Relaxed crystal structures

CaNiGa3Ge (I4mm), relaxed in r2SCAN:
{"group": "I4mm", "cell": {"a": 4.185, "c": 23.998}, "sites": [["Ca", "2a", 0, 0, 0], ["Ca", "2a", 0, 0, 0.3006], ["Ni", "2a", 0, 0, 0.1414], ["Ni", "2a", 0, 0, 0.8629], ["Ga", "4b", 0, 0.5, 0.0887], ["Ga", "4b", 0, 0.5, 0.1973], ["Ga", "4b", 0, 0.5, 0.4066], ["Ge", "2a", 0, 0, 0.4973], ["Ge", "2a", 0, 0, 0.7674]]}

CaMg4PbGe2 (P4/mmm), relaxed in r2SCAN:
{"group": "P4/mmm", "cell": {"a": 4.589, "c": 9.066}, "sites": [["Ca", "1a", 0, 0, 0], ["Ge", "2h", 0.5, 0.5, 0.1379], ["Mg", "4i", 0, 0.5, 0.3017], ["Pb", "1b", 0, 0, 0.5]]}

CaMg4Sn2Ge (P4/mmm), relaxed in r2SCAN:
{"group": "P4/mmm", "cell": {"a": 4.607, "c": 9.353}, "sites": [["Ca", "1a", 0, 0, 0], ["Sn", "2h", 0.5, 0.5, 0.1501], ["Mg", "4i", 0, 0.5, 0.3297], ["Ge", "1b", 0, 0, 0.5]]}

CaMg4Pb2Ge (P4/mmm), relaxed in r2SCAN:
{"group": "P4/mmm", "cell": {"a": 4.608, "c": 9.674}, "sites": [["Ca", "1a", 0, 0, 0], ["Pb", "2h", 0.5, 0.5, 0.1534], ["Mg", "4i", 0, 0.5, 0.3351], ["Ge", "1b", 0, 0, 0.5]]}

CaMg4Pb2Ge (P4/mmm), relaxed in PBEsol:
{"group": "P4/mmm", "cell": {"a": 4.519, "c": 10.007}, "sites": [["Ca", "1a", 0, 0, 0], ["Pb", "2h", 0.5, 0.5, 0.1498], ["Mg", "4i", 0, 0.5, 0.3389], ["Ge", "1b", 0, 0, 0.5]]}

CaMg4Tl2Ge (P4/mmm), relaxed in r2SCAN:
{"group": "P4/mmm", "cell": {"a": 4.531, "c": 9.658}, "sites": [["Ca", "1a", 0, 0, 0], ["Tl", "2h", 0.5, 0.5, 0.1472], ["Mg", "4i", 0, 0.5, 0.332], ["Ge", "1b", 0, 0, 0.5]]}

CaMg4Pb2Ge (R-3m), relaxed in r2SCAN:
{"group": "R-3m", "cell": {"a": 4.542, "c": 36.046}, "sites": [["Ca", "3a", 0, 0, 0], ["Ge", "3b", 0, 0, 0.5], ["Pb", "6c", 0, 0, 0.2773], ["Mg", "6c", 0, 0, 0.4235], ["Mg", "6c", 0, 0, 0.1929]]}

CaMg4Pb2Ge (Amm2), relaxed in r2SCAN:
{"group": "Amm2", "cell": {"a": 4.386, "b": 4.497, "c": 22.046}, "sites": [["Ge", "2a", 0, 0, 0], ["Ca", "2a", 0, 0, 0.2187], ["Mg", "2a", 0, 0, 0.5723], ["Mg", "2a", 0, 0, 0.4258], ["Mg", "2b", 0.5, 0, 0.0748], ["Mg", "2b", 0.5, 0, 0.9261], ["Pb", "2b", 0.5, 0, 0.665], ["Pb", "2b", 0.5, 0, 0.3329]]}
